Relaxed point defects in BiAg6Ta5Cs12Te24 (F222)

Each is one defect in a periodic cell, named by the atoms that it adds and removes. Nearby atoms may have rearranged, and its site needn't be the most stable one. Unless it was free, the lattice is the bulk crystal's, which may come from another functional.

One Ag vacancy (Ag11Bi2Cs24Ta10Te48, net moment 1 μB), relaxed in r2SCAN+rVV10:
95
Lattice="0 15.0327 0 0 -7.5164 13.1588 19.5062 -15.0327 0" pbc="T T T"
Ta 16.338 -7.558 0.081
Ag 19.49 -7.507 0.097
Ta 12.884 -0.072 0.052
Ag 16.076 -0.088 0.081
Ag 6.301 7.447 0.076
Bi 9.83 7.386 0.087
Ta 3.149 7.511 0.055
Ag 13.254 -7.688 0.228
Bi 0.518 -0.173 0.249
Te 7.863 -1.607 1.45
Te 4.877 1.315 1.539
Te 17.788 -9.093 1.632
Te 14.901 -5.991 1.636
Te 14.345 -1.574 1.645
Te 11.398 1.476 1.553
Te 4.576 5.976 1.648
Te 1.717 9.138 1.562
Te 18.068 -13.77 1.735
Cs 14.734 -11.466 1.794
Te 11.426 -9.215 1.828
Te 8.134 -6.111 1.755
Cs 11.326 -3.926 1.776
Cs 17.86 -3.599 1.813
Cs 8.019 3.722 1.758
Cs 4.931 -3.947 1.872
Cs 1.518 3.764 1.919
Cs 6.533 -0.017 4.71
Cs 9.76 -7.588 4.926
Cs 16.258 -7.575 4.854
Cs 12.947 0.003 4.851
Cs 3.184 7.528 4.862
Cs 19.501 -15.11 5
Te 9.896 -2.294 5.031
Te 3.382 -2.248 4.985
Te 13.152 -9.826 5.064
Te 6.364 -5.331 5.093
Te 12.846 -5.344 5.092
Te 19.333 -5.289 5.057
Te 16.37 -2.251 5.136
Te 3.068 2.182 5.06
Te 9.617 2.224 5.05
Te 6.626 5.233 5.063
Te 16.11 -12.874 5.152
Te 0.113 5.28 5.153
Ag 11.379 -11.317 6.636
Ag 8.127 -3.773 6.61
Ta 11.369 -3.794 6.611
Ag 14.607 -3.819 6.634
Ta 17.845 -3.815 6.645
Ag 1.597 -3.731 6.565
Ta 4.878 -3.733 6.566
Ta 1.607 3.703 6.624
Ag 4.871 3.68 6.582
Ta 8.108 3.705 6.605
Ta 14.626 -11.321 6.661
Ag 17.865 -11.311 6.667
Te 16.366 -5.378 8.146
Te 3.391 -5.205 8.131
Te 6.364 -2.194 8.098
Te 6.631 2.159 8.127
Te 3.123 5.204 8.141
Te 19.331 -17.385 8.243
Te 13.131 -12.814 8.234
Te 9.581 -9.822 8.175
Te 16.099 -9.768 8.181
Te 9.875 -5.284 8.177
Te 12.851 -2.267 8.153
Te 0.129 2.168 8.167
Cs 6.502 -7.58 8.325
Cs 9.764 -0.039 8.319
Cs 12.938 -7.583 8.411
Cs 3.201 -0.077 8.384
Cs 16.235 -15.097 8.469
Cs 0.102 7.581 8.465
Te 3.935 -7.337 11.112
Cs 1.559 3.695 11.326
Cs 8.391 -11.631 11.416
Cs 17.768 -19.102 11.537
Te 11.552 -13.703 11.534
Cs 14.722 -11.21 11.513
Cs 11.346 -3.706 11.461
Cs 4.926 -3.622 11.488
Te 8.101 -1.536 11.497
Te 7.874 -6.041 11.6
Te 4.648 1.428 11.611
Te 14.897 -16.662 11.715
Te 17.759 -13.521 11.677
Te 5.268 -9.738 11.698
Te 11.443 -9.135 11.662
Te 18.119 -8.931 11.669
Te 14.376 -6.085 11.653
Te 1.628 -5.596 11.714
Te 1.677 -1.54 11.686
Ta 6.327 -7.6 13.05
Ag 9.64 -7.566 13.142
